Relaxed structures from a DFT study of a vacancy of Sn in free-standing monolayer 1T-SnSe2

They can include metastable forms and reference structures, such as a clean host or a free molecule. Learned potentials proposed many of the starting structures, and made any amorphous part.

A slab (Se72Sn35, charge +2), relaxed in r2SCAN+rVV10:
107
Lattice="22.8928 0 0 -11.4464 19.8258 0 0 0 19" pbc="T T F"
Se 18.916 4.552 7.518
Se 0.097 4.382 7.691
Se 3.949 4.395 7.673
Se 1.944 7.706 7.709
Se 5.752 7.688 7.73
Se -1.916 7.753 7.673
Se 17.122 7.799 7.715
Se -0.003 11.031 7.748
Se 3.82 10.994 7.736
Se 7.622 10.967 7.727
Se 9.537 14.171 7.654
Se 5.707 14.316 7.745
Se 17.173 1.049 7.841
Se 13.371 1.097 7.841
Se 7.675 4.375 7.805
Se 11.46 4.395 7.806
Se 15.224 4.409 7.753
Se 9.561 7.694 7.757
Se 13.347 7.727 7.763
Se 11.469 11.009 7.765
Se -3.833 11.069 7.781
Se 15.247 11.076 7.801
Se 1.889 14.327 7.79
Se -1.917 14.351 7.839
Se 13.365 14.373 7.85
Se 7.606 17.669 7.845
Se 5.706 1.083 7.918
Se 9.558 1.088 7.867
Se 21.216 1.172 7.894
Se -5.744 14.38 7.871
Se -3.828 17.637 7.919
Se 0.008 17.629 7.877
Se 3.81 17.632 7.873
Se -7.65 17.74 7.999
Se 11.391 17.681 7.984
Se 1.597 0.923 8.399
Sn 20.781 3.497 8.94
Sn 9.555 16.307 9.118
Sn 19.252 0.201 9.153
Sn 2.129 3.437 9.202
Sn -3.854 6.701 9.228
Sn 0.002 6.662 9.236
Sn 17.121 3.39 9.312
Sn 3.858 6.642 9.3
Sn 7.667 6.611 9.341
Sn 15.248 6.665 9.324
Sn -1.91 9.944 9.313
Sn 1.903 9.919 9.314
Sn 5.73 9.891 9.321
Sn 9.55 9.898 9.327
Sn 7.61 13.147 9.302
Sn 3.796 13.174 9.328
Sn 15.228 0.022 9.425
Sn 5.82 3.31 9.422
Sn 9.585 3.309 9.416
Sn 13.357 3.327 9.398
Sn 11.462 6.62 9.363
Sn 13.357 9.932 9.365
Sn -5.742 9.967 9.352
Sn -3.817 13.236 9.411
Sn -0.001 13.214 9.377
Sn 11.453 13.186 9.362
Sn 15.241 13.249 9.427
Sn 5.702 16.431 9.38
Sn 1.91 16.484 9.43
Sn 0.029 19.816 9.449
Sn -5.721 16.515 9.51
Sn -1.896 16.514 9.464
Sn 13.253 16.548 9.452
Sn -3.737 19.819 9.489
Sn -7.45 19.821 9.651
Se 0.542 0.419 10.466
Se -1.863 5.459 10.729
Se 19.142 2.447 10.769
Se 1.884 5.46 10.855
Se 5.72 5.533 10.917
Se 13.386 5.532 10.943
Se 17.186 5.58 10.858
Se -3.796 8.807 10.885
Se 0.004 8.785 10.873
Se 3.802 8.783 10.898
Se 7.632 8.8 10.908
Se 11.448 8.814 10.931
Se 15.264 8.837 10.933
Se -1.897 12.094 10.95
Se 1.909 12.069 10.923
Se 5.715 12.075 10.903
Se 9.523 12.084 10.901
Se 7.715 15.369 10.852
Se 7.679 2.22 11.029
Se 11.491 2.208 11.001
Se 15.32 2.237 10.961
Se 3.806 2.304 11.015
Se 9.555 5.522 10.955
Se -5.728 12.129 10.98
Se 13.327 12.125 10.976
Se 3.801 15.303 10.962
Se -3.8 15.403 11.046
Se 0.018 15.392 11.009
Se 11.331 15.399 10.961
Se -7.672 15.467 11.046
Se 1.969 18.696 11.04
Se -1.838 18.723 11.059
Se -5.589 18.718 11.152
Se 5.52 18.407 11.265
Se -9.385 18.676 11.306
Se 7.795 18.854 11.482

A slab (Se72Sn35, charge +2), relaxed in r2SCAN+rVV10:
107
Lattice="22.8928 0 0 -11.4464 19.8258 0 0 0 19" pbc="T T F"
Se 5.931 1.168 7.548
Se 3.937 4.48 7.614
Se -0.015 4.29 7.74
Se 19.001 4.424 7.704
Se 7.711 4.458 7.726
Se 1.902 1.029 7.811
Se 9.612 1.101 7.755
Se 13.347 1.087 7.81
Se 17.086 1.074 7.779
Se 11.471 4.428 7.781
Se 15.23 4.417 7.776
Se -1.913 7.68 7.794
Se 1.906 7.685 7.788
Se 13.348 7.736 7.802
Se 17.153 7.731 7.791
Se 5.754 7.759 7.794
Se 9.559 7.752 7.811
Se -3.821 11.006 7.841
Se -0.005 10.994 7.849
Se 15.244 11.038 7.822
Se -5.749 14.307 7.828
Se -1.913 14.296 7.845
Se 13.27 14.314 7.804
Se -7.714 17.587 7.779
Se -3.799 17.606 7.764
Se 0.016 17.602 7.84
Se 20.947 0.988 7.899
Se 3.812 11.012 7.871
Se 11.429 11.049 7.859
Se 7.643 11.066 7.882
Se 1.91 14.296 7.883
Se 5.73 14.32 7.934
Se 3.836 17.593 7.888
Se 9.57 14.424 7.983
Se 7.713 17.568 7.999
Se 11.489 18.224 8.636
Sn 4.032 0.158 8.955
Sn 2.095 3.296 9.056
Sn 20.844 3.238 9.186
Sn 5.819 3.356 9.246
Sn 7.705 0.012 9.286
Sn 18.988 0.076 9.336
Sn 9.581 3.318 9.338
Sn 17.11 3.316 9.339
Sn -0.002 6.542 9.33
Sn 3.843 6.611 9.323
Sn 19.059 6.587 9.343
Sn -5.703 16.533 9.34
Sn 15.222 0.002 9.408
Sn 13.345 3.308 9.376
Sn 7.659 6.632 9.362
Sn 11.456 6.619 9.385
Sn 15.252 6.619 9.369
Sn -1.904 9.877 9.412
Sn 1.895 9.879 9.421
Sn 5.717 9.908 9.434
Sn 9.533 9.909 9.436
Sn 13.351 9.91 9.402
Sn 17.17 9.9 9.401
Sn -7.619 13.195 9.41
Sn -3.808 13.202 9.425
Sn -0.007 13.19 9.447
Sn 13.347 16.368 9.354
Sn -1.9 16.505 9.4
Sn 0.013 19.823 9.395
Sn 3.794 13.193 9.483
Sn 7.605 13.203 9.515
Sn 11.408 13.177 9.491
Sn 1.896 16.499 9.452
Sn 5.692 16.505 9.518
Sn 9.485 16.493 9.697
Se 3.878 2.178 10.745
Se 1.901 5.315 10.825
Se -5.836 18.803 10.786
Se 7.633 2.202 10.864
Se 19.017 2.248 10.923
Se -1.872 5.34 10.867
Se 5.731 5.479 10.891
Se 9.541 5.503 10.942
Se 17.163 5.504 10.93
Se -1.946 18.73 10.95
Se -0.021 1.842 11.02
Se 11.439 2.21 10.956
Se 15.249 2.214 10.962
Se 13.358 5.513 10.956
Se -0.003 8.715 10.965
Se 3.795 8.736 10.977
Se -3.808 8.757 10.968
Se 7.628 8.793 10.995
Se 11.457 8.818 10.99
Se 15.261 8.818 10.971
Se -5.733 12.126 10.999
Se -1.921 12.083 11.007
Se 1.883 12.067 11.031
Se 13.372 12.142 11.001
Se -3.852 15.444 10.97
Se -0.03 15.407 11.015
Se -7.659 15.513 10.972
Se 1.898 18.723 11.007
Se 5.757 18.747 11.021
Se 11.426 19.392 10.989
Se 5.697 12.075 11.062
Se 9.53 12.101 11.069
Se 3.781 15.404 11.069
Se 11.499 15.43 11.12
Se 7.571 15.375 11.164
Se 9.217 18.72 11.452

A slab (Se72Sn35, charge +2), relaxed in r2SCAN+rVV10:
107
Lattice="22.8928 0 0 -11.4464 19.8258 0 0 0 19" pbc="T T F"
Se 3.856 4.411 7.639
Se 1.987 0.937 7.693
Se -0.127 4.479 7.688
Se 1.925 7.755 7.746
Se 5.811 1.041 7.751
Se 7.648 4.38 7.789
Se 18.967 4.484 7.819
Se 5.741 7.717 7.795
Se -1.944 7.759 7.796
Se 17.122 7.756 7.823
Se 0.026 11.052 7.836
Se 9.6 1.07 7.851
Se 13.435 1.078 7.912
Se 11.451 4.384 7.853
Se 15.251 4.387 7.876
Se 9.543 7.703 7.851
Se 13.337 7.706 7.861
Se -3.811 11.047 7.854
Se 7.662 11.039 7.921
Se 11.444 11.025 7.931
Se 15.237 11.041 7.889
Se 3.867 11.063 7.872
Se -5.726 14.305 7.949
Se -1.875 14.324 7.885
Se 1.981 14.346 7.918
Se -3.804 17.587 7.876
Se 0.069 17.621 7.904
Se 17.314 1.07 7.995
Se 5.819 14.376 8.034
Se -7.759 17.463 8.009
Se 3.946 17.637 7.999
Se 9.585 14.404 8.129
Se 13.338 14.363 8.08
Se 7.885 17.662 8.208
Se 21.382 1.166 8.425
Sn 1.887 3.223 9.002
Sn 3.86 0.033 9.26
Sn 5.702 3.278 9.306
Sn 3.794 6.561 9.3
Sn 0.025 6.659 9.298
Sn 9.525 3.282 9.412
Sn -2.081 3.686 9.448
Sn 7.615 6.571 9.385
Sn 11.43 6.578 9.437
Sn 15.237 6.613 9.434
Sn -3.871 6.732 9.405
Sn -5.716 9.926 9.429
Sn -1.884 9.94 9.404
Sn 1.932 9.924 9.391
Sn 5.711 9.858 9.44
Sn -3.776 19.819 9.41
Sn 11.484 -0.001 9.473
Sn 15.309 0.02 9.547
Sn 13.33 3.297 9.461
Sn 17.115 3.333 9.494
Sn 9.533 9.856 9.48
Sn 13.355 9.871 9.475
Sn -3.767 13.207 9.477
Sn 0.039 13.224 9.457
Sn 3.838 13.215 9.523
Sn -5.637 16.495 9.51
Sn -1.854 16.514 9.464
Sn 1.946 16.524 9.52
Sn -7.565 13.128 9.553
Sn 7.615 13.123 9.602
Sn 11.469 13.123 9.601
Sn 19.155 0.103 9.707
Sn 5.741 16.533 9.656
Se 11.619 18.873 9.713
Sn -9.258 16.287 9.885
Sn 9.386 16.319 9.961
Se -0.403 1.937 10.404
Se 3.685 2.202 10.818
Se 1.828 5.318 10.779
Se 5.665 5.449 10.906
Se 0.034 8.801 10.946
Se 7.565 2.194 10.959
Se 11.419 2.2 11.032
Se 9.504 5.477 10.992
Se 13.345 5.503 11.024
Se 17.17 5.567 11.014
Se -1.92 5.718 11.021
Se 3.777 8.711 10.956
Se 7.606 8.748 11.015
Se 11.442 8.77 11.043
Se 15.276 8.8 11.022
Se -3.809 8.86 11.004
Se -1.863 12.103 11.03
Se 1.922 12.088 11.038
Se -5.788 18.74 10.978
Se -1.905 18.721 11.027
Se 15.24 2.229 11.082
Se 19.034 2.376 11.128
Se 5.692 12.016 11.103
Se 9.541 12.04 11.143
Se 13.399 12.043 11.125
Se -5.657 12.054 11.075
Se -3.742 15.414 11.069
Se 0.032 15.413 11.061
Se 3.815 15.412 11.146
Se 1.946 18.728 11.09
Se 11.525 15.347 11.24
Se -9.448 18.592 11.193
Se 5.819 18.748 11.214
Se -7.39 15.24 11.283
Se 9.792 18.596 11.293
Se 7.509 15.27 11.361

A slab (Se72Sn35, charge +2), relaxed in r2SCAN+rVV10:
107
Lattice="22.8928 0 0 -11.4464 19.8258 0 0 0 19" pbc="T T F"
Se 2.185 1.256 7.261
Se 5.897 1.105 7.601
Se 3.909 4.549 7.601
Se -0.215 4.402 7.803
Se 7.701 4.443 7.785
Se 1.903 7.758 7.81
Se -7.74 17.433 7.805
Se -3.775 17.59 7.81
Se 9.642 1.102 7.853
Se 11.503 4.411 7.935
Se 5.779 7.796 7.853
Se 9.574 7.752 7.936
Se -0.006 11.03 7.935
Se -1.895 14.301 7.935
Se 13.462 1.088 8.032
Se 15.301 4.367 8.037
Se 19.03 4.368 8.03
Se -1.955 7.711 7.951
Se 13.369 7.716 7.977
Se 17.161 7.701 7.978
Se -3.823 11.007 7.968
Se 15.253 11.008 7.979
Se 3.846 11.065 7.956
Se 7.676 11.111 8.034
Se 11.435 11.063 8.038
Se -5.744 14.273 7.953
Se 1.945 14.337 8.012
Se 13.301 14.293 8.033
Se 0.062 17.619 7.955
Se 5.767 14.388 8.143
Se 3.899 17.621 8.143
Se 17.374 1.016 8.285
Se 9.57 14.535 8.287
Se 7.724 17.674 8.378
Se 21.677 0.711 8.562
Se 11.454 18.415 8.563
Sn 3.814 0.079 8.904
Sn 1.978 3.259 8.903
Sn 5.737 3.309 9.229
Sn 7.641 0.016 9.333
Sn 3.838 6.604 9.333
Sn 9.541 3.306 9.432
Sn 7.636 6.606 9.433
Sn 0.054 6.657 9.402
Sn -5.651 16.54 9.404
Sn 11.445 0.003 9.525
Sn 11.441 6.603 9.527
Sn -1.89 9.931 9.534
Sn 1.926 9.927 9.474
Sn 5.728 9.906 9.526
Sn -3.788 13.219 9.534
Sn 0.012 13.221 9.54
Sn -1.884 16.525 9.474
Sn 13.342 3.302 9.585
Sn 15.248 6.603 9.573
Sn -3.851 6.679 9.581
Sn -5.718 9.913 9.559
Sn 9.533 9.899 9.586
Sn 13.345 9.899 9.574
Sn -7.584 13.147 9.583
Sn 3.811 13.209 9.619
Sn 1.901 16.517 9.619
Sn 17.134 3.284 9.694
Sn -1.997 3.621 9.677
Sn 7.613 13.204 9.722
Sn 11.414 13.192 9.697
Sn -9.305 16.281 9.681
Sn 3.797 19.813 9.72
Sn 5.681 16.495 9.825
Sn 9.412 16.545 10.148
Sn 7.59 19.702 10.147
Se -0.153 1.697 10.377
Se -10.051 18.836 10.377
Se 3.701 2.134 10.657
Se 1.874 5.283 10.784
Se -5.931 18.803 10.785
Se 7.544 2.202 10.91
Se 5.681 5.428 10.91
Se 9.502 5.483 11.044
Se 3.781 8.707 11.019
Se -2.012 18.742 11.019
Se 11.389 2.206 11.096
Se 13.34 5.514 11.143
Se -3.798 8.84 11.149
Se 0.042 8.785 11.054
Se 7.607 8.755 11.097
Se 11.448 8.791 11.143
Se 15.274 8.815 11.141
Se -1.899 12.118 11.12
Se 1.887 12.074 11.127
Se -0.043 15.418 11.127
Se -3.813 15.465 11.055
Se 17.19 5.542 11.18
Se -1.828 5.651 11.199
Se 5.672 12.022 11.198
Se -5.686 12.111 11.15
Se 13.397 12.111 11.182
Se -7.462 15.412 11.202
Se 1.804 18.723 11.197
Se 15.225 2.223 11.255
Se 19.187 2.319 11.284
Se 9.54 12.069 11.257
Se 3.737 15.372 11.272
Se 11.604 15.454 11.286
Se 7.514 15.269 11.462
Se 5.536 18.696 11.46
Se 9.303 18.587 11.739

A slab (Se72Sn35), relaxed in r2SCAN+rVV10:
107
Lattice="22.8928 0 0 -11.4464 19.8258 0 0 0 19" pbc="T T F"
Se 2.11 1.214 7.314
Se 5.817 1.075 7.644
Se 3.836 4.5 7.642
Se -0.19 4.48 7.721
Se -7.67 17.422 7.74
Se 7.643 4.417 7.799
Se 1.901 7.775 7.789
Se -3.769 17.589 7.796
Se 9.606 1.095 7.851
Se 11.457 4.403 7.922
Se 18.941 4.457 7.92
Se -1.96 7.75 7.865
Se 9.539 7.73 7.926
Se 13.337 7.706 7.948
Se 17.128 7.725 7.92
Se 5.749 7.776 7.851
Se -3.823 11.015 7.898
Se 0.009 11.049 7.88
Se 15.247 10.984 7.926
Se 3.853 11.079 7.921
Se 13.325 14.2 7.949
Se -5.72 14.257 7.876
Se -1.877 14.313 7.882
Se 0.07 17.627 7.921
Se 13.446 1.094 7.998
Se 15.255 4.381 7.994
Se 11.42 11.032 8.005
Se 7.669 11.105 8.003
Se 1.966 14.355 7.959
Se 5.793 14.411 8.078
Se 3.927 17.641 8.077
Se 17.368 1.064 8.195
Se 9.605 14.513 8.207
Se 7.795 17.719 8.304
Se 21.38 1.097 8.538
Se 11.626 17.985 8.575
Sn 3.709 0.005 8.972
Sn 1.851 3.208 8.968
Sn 5.658 3.271 9.248
Sn 0.017 6.64 9.347
Sn 3.79 6.581 9.333
Sn -3.853 19.822 9.337
Sn 9.499 3.291 9.426
Sn 7.596 6.587 9.428
Sn 1.922 9.934 9.435
Sn -5.69 16.523 9.358
Sn -1.885 16.528 9.437
Sn 11.444 0.002 9.496
Sn 20.845 3.532 9.473
Sn 11.417 6.596 9.51
Sn 15.236 6.609 9.531
Sn -3.855 6.677 9.488
Sn -5.725 9.915 9.496
Sn -1.896 9.934 9.456
Sn 5.721 9.915 9.496
Sn 13.338 9.896 9.536
Sn -7.594 13.153 9.504
Sn -3.793 13.221 9.462
Sn 0.025 13.235 9.481
Sn -9.403 16.296 9.519
Sn 13.326 3.303 9.552
Sn 17.133 3.308 9.632
Sn 9.52 9.897 9.559
Sn 3.846 13.244 9.564
Sn 1.943 16.539 9.563
Sn 15.294 0.007 9.655
Sn 7.652 13.25 9.66
Sn 11.426 13.191 9.651
Sn 5.784 16.559 9.743
Sn 9.592 16.623 10.028
Sn 7.734 19.823 10.021
Se -0.188 1.842 10.421
Se -9.94 18.728 10.454
Se 3.648 2.111 10.689
Se 1.838 5.319 10.79
Se -5.924 18.765 10.797
Se 7.517 2.19 10.914
Se 5.65 5.419 10.914
Se 9.477 5.475 11.032
Se -1.884 5.628 11.046
Se 3.774 8.728 10.99
Se 0.022 8.8 10.99
Se -1.895 12.124 11.045
Se -3.812 15.449 10.996
Se -2.003 18.736 10.993
Se 11.373 2.204 11.069
Se 13.32 5.516 11.109
Se 17.162 5.571 11.116
Se -3.805 8.846 11.066
Se 7.589 8.752 11.072
Se 11.434 8.781 11.113
Se 15.265 8.815 11.094
Se -5.686 12.104 11.073
Se 1.904 12.102 11.067
Se 5.694 12.055 11.142
Se 13.404 12.079 11.13
Se -7.499 15.373 11.072
Se -0.014 15.428 11.068
Se 1.836 18.735 11.14
Se 15.212 2.242 11.194
Se 9.54 12.056 11.206
Se 3.8 15.414 11.192
Se 19.111 2.405 11.252
Se 11.633 15.35 11.276
Se 5.624 18.755 11.348
Se 7.605 15.33 11.352
Se 9.324 18.615 11.686

A slab (Se72Sn35), relaxed in r2SCAN+rVV10:
107
Lattice="22.8928 0 0 -11.4464 19.8258 0 0 0 19" pbc="T T F"
Se 2.162 1.396 7.395
Se 5.867 1.136 7.652
Se 9.624 1.107 7.846
Se 3.842 4.522 7.785
Se 7.686 4.451 7.826
Se -7.712 17.527 7.772
Se -3.786 17.608 7.8
Se -0.122 4.417 7.908
Se 11.51 4.411 7.913
Se 1.891 7.741 7.888
Se 5.766 7.783 7.906
Se 9.572 7.75 7.935
Se -5.763 14.299 7.918
Se -1.917 14.3 7.919
Se 0.026 17.612 7.928
Se 13.439 1.078 7.981
Se 15.342 4.363 7.997
Se -1.921 7.696 7.976
Se 13.39 7.716 7.951
Se 17.207 7.666 7.972
Se -3.826 11.007 7.953
Se -0.016 11.016 7.951
Se 3.815 11.032 7.972
Se 15.251 11.026 7.952
Se 7.658 11.095 8.019
Se 11.441 11.074 8.004
Se 1.91 14.314 7.998
Se 13.274 14.389 8.009
Se 21.163 0.563 8.1
Se 17.311 1.018 8.138
Se 19.192 4.252 8.098
Se 5.704 14.325 8.107
Se 3.839 17.583 8.07
Se 9.54 14.5 8.202
Se 7.584 17.515 8.244
Se 11.194 18.639 8.387
Sn 3.76 0.121 8.958
Sn 7.616 0.029 9.344
Sn 1.885 3.224 9.256
Sn 5.716 3.321 9.307
Sn 9.552 3.309 9.428
Sn 3.83 6.6 9.44
Sn -5.698 16.573 9.371
Sn 11.443 0.004 9.493
Sn 13.383 3.294 9.534
Sn 0.051 6.6 9.495
Sn 7.639 6.608 9.466
Sn 11.465 6.606 9.501
Sn 15.287 6.584 9.539
Sn -5.711 9.899 9.53
Sn -1.902 9.903 9.538
Sn 1.909 9.899 9.51
Sn 5.723 9.908 9.542
Sn 13.353 9.912 9.535
Sn -3.818 13.224 9.508
Sn -0.015 13.21 9.53
Sn 15.266 13.207 9.535
Sn -1.915 16.532 9.454
Sn 17.22 3.246 9.64
Sn -3.782 6.584 9.582
Sn 9.539 9.913 9.562
Sn 3.791 13.191 9.608
Sn 11.398 13.236 9.645
Sn -9.405 16.45 9.639
Sn 1.881 16.516 9.577
Sn 3.82 19.797 9.631
Sn 7.599 13.214 9.679
Sn -1.783 3.371 9.807
Sn 5.66 16.487 9.761
Sn 7.679 19.713 9.861
Sn 9.379 16.567 10.024
Se -10.224 18.926 10.294
Se 3.816 2.1 10.8
Se -5.918 18.795 10.801
Se 0.149 2.07 10.911
Se 7.595 2.21 10.931
Se 1.946 5.415 10.964
Se 5.739 5.447 10.992
Se 9.546 5.493 11.038
Se -3.851 15.468 11.021
Se -2.009 18.747 11
Se 11.424 2.209 11.06
Se 13.363 5.508 11.099
Se 17.196 5.508 11.15
Se -3.814 8.82 11.124
Se 0.019 8.798 11.092
Se 3.809 8.759 11.07
Se 7.634 8.775 11.101
Se 11.466 8.802 11.109
Se 15.276 8.816 11.1
Se -5.725 12.134 11.101
Se -1.932 12.12 11.101
Se 1.866 12.082 11.128
Se 13.38 12.134 11.13
Se -0.065 15.422 11.097
Se -7.547 15.48 11.129
Se 1.81 18.723 11.142
Se 15.25 2.209 11.176
Se -1.845 5.588 11.21
Se 5.676 12.038 11.188
Se 9.539 12.074 11.208
Se 3.72 15.377 11.231
Se 11.518 15.456 11.226
Se 19.156 2.203 11.258
Se 5.592 18.722 11.307
Se 7.519 15.272 11.392
Se 9.247 18.595 11.605

A slab (Se72Sn35), relaxed in r2SCAN+rVV10:
107
Lattice="22.8928 0 0 -11.4464 19.8258 0 0 0 19" pbc="T T F"
Se 20.916 1.262 7.23
Se 19.058 4.546 7.608
Se 17.082 1.026 7.727
Se 0.204 4.49 7.726
Se 15.223 4.428 7.824
Se -1.892 7.805 7.81
Se 7.598 17.482 7.839
Se 13.266 1.103 7.913
Se 1.965 7.754 7.897
Se 17.14 7.804 7.872
Se 3.824 11.022 7.949
Se 7.645 10.971 7.95
Se 0.002 11.074 7.948
Se 3.935 4.415 7.964
Se 11.432 4.398 7.982
Se 5.755 7.702 7.956
Se 9.554 7.697 7.983
Se 13.346 7.744 7.964
Se -3.841 11.107 7.979
Se 11.469 11.056 8.05
Se 1.892 14.342 8.006
Se 5.712 14.294 7.951
Se 9.579 14.277 8.028
Se 3.82 17.593 8.002
Se 9.463 1.079 8.096
Se 7.637 4.364 8.051
Se 15.233 11.119 8.055
Se -5.776 14.425 8.149
Se -1.939 14.377 8.069
Se -0.025 17.629 8.079
Se -3.899 17.64 8.188
Se 5.536 1.053 8.277
Se 13.305 14.488 8.261
Se -7.765 17.744 8.362
Se 1.432 1.023 8.597
Se 11.302 17.882 8.581
Sn 19.321 0.133 8.808
Sn -1.831 3.266 8.949
Sn 17.229 3.356 9.237
Sn -3.789 6.618 9.33
Sn 15.204 0.055 9.364
Sn -0.01 6.65 9.367
Sn 13.384 3.322 9.493
Sn 2.018 3.444 9.494
Sn 3.839 6.64 9.52
Sn 15.289 6.638 9.458
Sn -5.725 9.946 9.541
Sn -1.918 9.95 9.485
Sn 1.902 9.931 9.508
Sn 5.728 9.897 9.529
Sn 7.64 13.14 9.516
Sn 3.815 13.203 9.546
Sn 5.75 16.46 9.539
Sn 11.431 0 9.621
Sn 9.554 3.304 9.623
Sn 7.652 6.601 9.568
Sn 11.472 6.609 9.553
Sn 9.568 9.897 9.565
Sn 13.364 9.937 9.602
Sn -0.015 13.237 9.588
Sn -3.851 13.259 9.645
Sn 9.477 16.427 9.61
Sn 1.908 16.512 9.618
Sn 5.745 3.293 9.693
Sn 11.452 13.241 9.718
Sn 15.223 13.279 9.724
Sn -1.943 16.538 9.696
Sn 7.589 0.002 9.753
Sn -5.81 16.558 9.828
Sn 13.201 16.684 10.012
Sn -7.741 19.791 10.116
Se 0.04 1.723 10.422
Se 19.193 2.225 10.609
Se -1.853 5.348 10.787
Se 15.411 2.195 10.942
Se 17.228 5.469 10.922
Se -3.778 8.735 11.019
Se -0.016 8.791 11.03
Se 11.534 2.217 11.146
Se 13.43 5.488 11.078
Se 1.853 5.56 11.055
Se 3.801 8.809 11.1
Se 7.633 8.802 11.123
Se 15.294 8.778 11.112
Se -1.905 12.097 11.145
Se 1.911 12.104 11.123
Se 5.715 12.072 11.109
Se 7.602 15.264 11.125
Se 3.839 15.398 11.143
Se 8.357 18.744 11.144
Se 2.068 18.762 11.134
Se 9.576 5.519 11.159
Se 5.721 5.559 11.158
Se 11.465 8.773 11.152
Se 9.501 12.047 11.17
Se -5.701 12.064 11.205
Se 0.02 15.423 11.209
Se 7.677 2.247 11.272
Se 3.749 2.384 11.307
Se 13.335 12.069 11.266
Se -3.809 15.413 11.292
Se 6.004 18.515 11.296
Se -1.828 18.743 11.27
Se -7.646 15.361 11.391
Se 11.279 15.372 11.398
Se -5.622 18.753 11.446
Se -9.32 18.596 11.77

A slab (Se72Sn35, net moment 2 μB), relaxed in r2SCAN+rVV10:
107
Lattice="22.8928 0 0 -11.4464 19.8258 0 0 0 19" pbc="T T F"
Se 2.042 1.31 7.519
Se 5.77 1.107 7.703
Se 9.563 1.097 7.842
Se -0.073 4.441 7.828
Se 7.638 4.428 7.837
Se 3.824 4.484 7.796
Se -7.682 17.504 7.791
Se -3.793 17.601 7.821
Se 13.386 1.088 7.932
Se 11.458 4.409 7.893
Se 15.275 4.388 7.937
Se 19.067 4.386 7.942
Se -1.918 7.723 7.914
Se 1.899 7.743 7.897
Se 9.537 7.735 7.928
Se 13.352 7.712 7.925
Se 17.171 7.7 7.922
Se 5.739 7.768 7.912
Se -3.813 11.007 7.924
Se 0.008 11.025 7.937
Se 15.257 10.996 7.924
Se -5.73 14.282 7.894
Se -1.893 14.304 7.909
Se 13.318 14.257 7.933
Se 0.034 17.613 7.912
Se 17.234 1.062 8.031
Se 20.915 1.068 8.031
Se 3.833 11.047 7.973
Se 11.426 11.038 7.983
Se 7.657 11.092 8.007
Se 1.939 14.322 7.973
Se 3.872 17.607 8.009
Se 5.759 14.357 8.061
Se 9.589 14.489 8.146
Se 7.723 17.615 8.154
Se 11.607 18.136 8.53
Sn 3.709 0.046 9.099
Sn 1.864 3.251 9.28
Sn 5.688 3.295 9.342
Sn 7.589 0.004 9.362
Sn 9.523 3.299 9.424
Sn 3.811 6.605 9.446
Sn -5.704 16.533 9.392
Sn 11.43 0.002 9.469
Sn -1.888 3.267 9.504
Sn 13.353 3.3 9.494
Sn 17.184 3.292 9.547
Sn -3.808 6.592 9.501
Sn 0.001 6.588 9.458
Sn 7.617 6.598 9.469
Sn 11.438 6.6 9.488
Sn 15.263 6.596 9.498
Sn -5.713 9.892 9.5
Sn -1.9 9.903 9.505
Sn 1.91 9.91 9.514
Sn 5.727 9.926 9.541
Sn 13.349 9.899 9.516
Sn -7.608 13.174 9.5
Sn -3.804 13.212 9.486
Sn 0.009 13.218 9.519
Sn -9.45 16.368 9.503
Sn -1.9 16.523 9.454
Sn 1.921 16.527 9.541
Sn 15.264 0.001 9.562
Sn 9.531 9.906 9.553
Sn 3.826 13.226 9.586
Sn 11.424 13.205 9.61
Sn 7.646 13.254 9.644
Sn 19.139 0.01 9.724
Sn 5.746 16.545 9.665
Sn 9.552 16.635 9.898
Se -10.069 18.835 10.468
Se 3.772 2.114 10.849
Se 7.576 2.189 10.946
Se -5.902 18.763 10.856
Se 0.061 2.243 10.973
Se 11.407 2.203 11.036
Se 1.906 5.428 10.975
Se 5.705 5.448 11
Se 9.518 5.481 11.035
Se -3.83 15.448 11.02
Se -1.992 18.738 11
Se 15.236 2.226 11.11
Se -1.889 5.506 11.063
Se 13.339 5.506 11.069
Se 17.161 5.522 11.09
Se -3.812 8.804 11.08
Se 0.005 8.789 11.069
Se 3.808 8.775 11.077
Se 7.621 8.776 11.097
Se 11.45 8.791 11.096
Se 15.265 8.806 11.078
Se -5.709 12.109 11.076
Se -1.913 12.117 11.079
Se 1.896 12.105 11.115
Se 13.388 12.103 11.107
Se -7.559 15.416 11.069
Se -0.024 15.432 11.079
Se 1.847 18.738 11.098
Se 19.08 2.282 11.177
Se 5.714 12.092 11.167
Se 9.545 12.085 11.183
Se 3.791 15.423 11.172
Se 11.572 15.403 11.21
Se 5.65 18.754 11.211
Se 7.604 15.384 11.302
Se 9.291 18.713 11.482
